Relaxed point defects in Co6Al19 (C2/m)

Each is one defect in a periodic cell, named by the atoms that it adds and removes. Nearby atoms may have rearranged, and its site needn't be the most stable one. Unless it was free, the lattice is the bulk crystal's, which may come from another functional.

One interstitial S atom (Al76Co24S), relaxed in r2SCAN with the lattice free:
101
Lattice="-7.5425 4.0214 0.0078 3.9038 -8.052 -11.7584 -7.5429 -12.0651 -0.0044" pbc="T T T"
Al -3.647 -10.071 -11.752
Co -2.193 -16.106 -11.588
Co -5.076 -12.08 -11.569
Co 2.462 -8.048 -11.567
Al -7.408 -12.087 -11.516
Co -2.209 -8.049 -11.543
Al 0.121 -8.048 -11.446
Al -6.027 -17.814 -10.494
Al -6.025 -14.4 -10.492
Al -6.032 -9.776 -10.468
Al -6.035 -6.325 -10.466
Al -8.825 -14.322 -10.443
Al -1.283 -13.862 -10.441
Al -1.304 -10.299 -10.413
Al -1.3 -5.812 -10.419
Al -3.864 -16.101 -9.832
Al -3.907 -8.054 -9.769
Al -3.338 -12.079 -9.721
Al -3.313 -4.029 -9.72
Al -5.893 -12.064 -9.273
Al 1.693 -8.071 -9.257
Al -8.872 -12.08 -8.998
Al -1.396 -8.055 -8.99
Al -7.456 -16.122 -8.538
Co -7.346 -13.901 -8.482
Co -7.363 -10.256 -8.456
Co 0.17 -9.838 -8.459
Al -7.378 -8.037 -8.536
Co 0.188 -6.279 -8.476
Al -4.977 -14.251 -7.999
Al -4.985 -1.855 -7.975
Al -5.041 -9.864 -7.852
Al -9.755 -14.307 -7.85
Al -2.275 -10.286 -7.811
Al -9.741 -9.837 -7.836
Al -5.044 -6.255 -7.849
Al -2.281 -5.833 -7.809
Co -10.934 -12.074 -7.481
Co -3.457 -8.056 -7.434
Co -3.892 -12.163 -7.254
Co -3.903 -3.95 -7.251
Al -6.451 -12.11 -6.842
Al -6.434 -4.012 -6.823
S -12.743 -12.087 -6.227
Al -1.487 -8.069 -6.16
Al -7.522 -14.504 -6.139
Al -9.024 -12.055 -6.116
Al -7.44 -9.636 -6.143
Al -7.439 -6.455 -6.143
Al 0.038 -5.654 -6.134
Al -2.127 -4.127 -5.653
Al -11.132 -10.32 -5.633
Al -3.737 -9.587 -5.599
Al -9.67 -7.959 -5.612
Al -3.741 -6.514 -5.593
Al -3.582 -1.76 -5.618
Al -4.745 -12.043 -4.944
Al -4.732 -4.05 -4.915
Co -7.263 -12.096 -4.488
Co -7.278 -3.994 -4.497
Co -7.727 -8.048 -4.331
Co -0.266 -4.028 -4.276
Al -6.18 -14.31 -3.859
Al -8.905 -10.284 -3.947
Al -6.13 -9.826 -3.902
Al -6.141 -6.267 -3.89
Al -1.416 -6.266 -3.938
Al -8.91 -5.804 -3.944
Al -1.4 -1.795 -3.921
Al -6.191 -1.787 -3.827
Co -11.37 -9.834 -3.302
Co -11.349 -6.265 -3.31
Co -3.832 -5.843 -3.296
Co -3.849 -2.208 -3.271
Al -3.843 0.009 -3.274
Al -3.761 -8.062 -3.167
Al -9.789 -8.055 -2.785
Al -2.307 -4.021 -2.804
Al -12.907 -8.052 -2.535
Al -5.347 -4.023 -2.515
Al -7.878 -12.086 -2.043
Al -7.281 -8.048 -1.993
Al -7.873 -4.012 -2.037
Al -7.336 -0.004 -1.948
Al -9.904 -10.3 -1.356
Al -5.161 -9.795 -1.304
Al -5.167 -6.313 -1.294
Al -9.88 -5.822 -1.348
Al -9.895 -2.223 -1.328
Al -2.367 -1.778 -1.336
Al -5.176 -1.718 -1.269
Al -5.169 1.722 -1.276
Al -11.318 -8.062 -0.342
Al -3.78 -4.009 -0.314
Co -8.986 -8.053 -0.238
Co -13.657 -8.048 -0.201
Co -6.116 -4.029 -0.187
Co -8.997 -0.001 -0.157
Al -7.547 -10.067 -0.022
Al -7.544 -6.033 -0.011
Al -7.555 2.016 0.005
